Relaxed surfaces of Hf2Ta2C3 (C2/m)

Miller indices refer to the conventional cell with roughly a = 10.8 Å, b = 3.2 Å, c = 5.5 Å, beta = 103.4°. A slab's termination, or an adsorbate's site, needn't be the most stable one. Unless it was free, the lattice is the bulk crystal's, which may come from another functional.

A (001) slab (6 C, 4 Hf and 4 Ta atoms), relaxed in RPBE:
14
Lattice="3.2529 0 0 1.6264 5.4533 0 0 0 24.21" pbc="T T F"
Ta 3.253 2.32 7.634
C 1.626 3.655 7.974
Hf 3.253 5.218 8.685
C 3.253 1.298 9.4
Hf 1.626 2.771 10.238
C 3.253 4.357 10.765
Ta 3.253 0.259 11.33
Ta 3.253 3.675 12.88
C 1.626 5.031 13.445
Hf 1.626 1.164 13.972
C 3.253 2.636 14.81
Hf 1.626 4.169 15.525
C 1.626 0.28 16.236
Ta 3.253 1.614 16.576

A (001) slab with F added as an adsorbate (18 C, 1 F, 12 Hf and 12 Ta atoms), relaxed in RPBE with the first 21 atoms held:
43
Lattice="4.8793 5.4533 0 -4.8793 5.4533 0 0 0 24.21" pbc="T T F"
Ta 0 2.32 6.384
Ta -1.626 7.774 6.384
Ta 1.626 7.774 6.384
C -1.626 3.655 6.724
C 1.626 3.655 6.724
C 0 9.108 6.724
Hf -3.253 5.218 7.435
Hf 0 5.218 7.435
Hf 3.253 5.218 7.435
C 0 1.298 8.15
C -1.626 6.751 8.15
C 1.626 6.751 8.15
Hf -1.626 2.771 8.988
Hf 1.626 2.771 8.988
Hf 0 8.224 8.988
C -3.253 4.357 9.515
C 0 4.357 9.515
C 3.253 4.357 9.515
Ta 0 0.259 10.08
Ta -1.626 5.712 10.08
Ta 1.626 5.712 10.08
Ta -3.253 3.676 11.624
Ta 0.003 3.68 11.631
Ta 3.25 3.68 11.631
C -1.628 5.036 12.193
C 1.626 5.048 12.185
C 0.002 10.489 12.193
Hf -3.253 6.62 12.725
Hf -0.001 6.622 12.722
Hf 3.255 6.622 12.722
C 0.008 2.636 13.585
C -1.635 8.089 13.585
C 1.627 8.089 13.56
Hf -1.629 4.181 14.265
Hf 1.627 4.204 14.257
Hf 0.002 9.634 14.265
C -3.253 5.709 14.961
C 0.005 5.728 14.984
C 3.248 5.728 14.984
Ta -0.005 1.599 15.333
Ta -1.621 7.052 15.333
Ta 1.627 7.072 15.322
F 1.626 2.805 16.356

A (001) slab with F added as an adsorbate (18 C, 1 F, 12 Hf and 12 Ta atoms), relaxed in RPBE with the first 21 atoms held:
43
Lattice="4.8793 5.4533 0 -4.8793 5.4533 0 0 0 24.21" pbc="T T F"
Ta 0 2.32 6.384
Ta -1.626 7.774 6.384
Ta 1.626 7.774 6.384
C -1.626 3.655 6.724
C 1.626 3.655 6.724
C 0 9.108 6.724
Hf -3.253 5.218 7.435
Hf 0 5.218 7.435
Hf 3.253 5.218 7.435
C 0 1.298 8.15
C -1.626 6.751 8.15
C 1.626 6.751 8.15
Hf -1.626 2.771 8.988
Hf 1.626 2.771 8.988
Hf 0 8.224 8.988
C -3.253 4.357 9.515
C 0 4.357 9.515
C 3.253 4.357 9.515
Ta 0 0.259 10.08
Ta -1.626 5.712 10.08
Ta 1.626 5.712 10.08
Ta -3.259 3.676 11.625
Ta 0 3.67 11.635
Ta 3.259 3.676 11.625
C -1.631 5.027 12.19
C 1.631 5.027 12.19
C 0 10.491 12.203
Hf -3.265 6.628 12.743
Hf 0 6.626 12.702
Hf 3.265 6.628 12.743
C 0 2.648 13.597
C -1.622 8.083 13.558
C 1.622 8.083 13.558
Hf -1.644 4.17 14.24
Hf 1.644 4.17 14.24
Hf 0 9.638 14.282
C 0 5.729 14.947
C -3.25 5.733 14.989
C 3.25 5.733 14.989
Ta -1.596 7.05 15.316
Ta 1.596 7.05 15.316
Ta 0 1.597 15.459
F 0 2.145 17.31
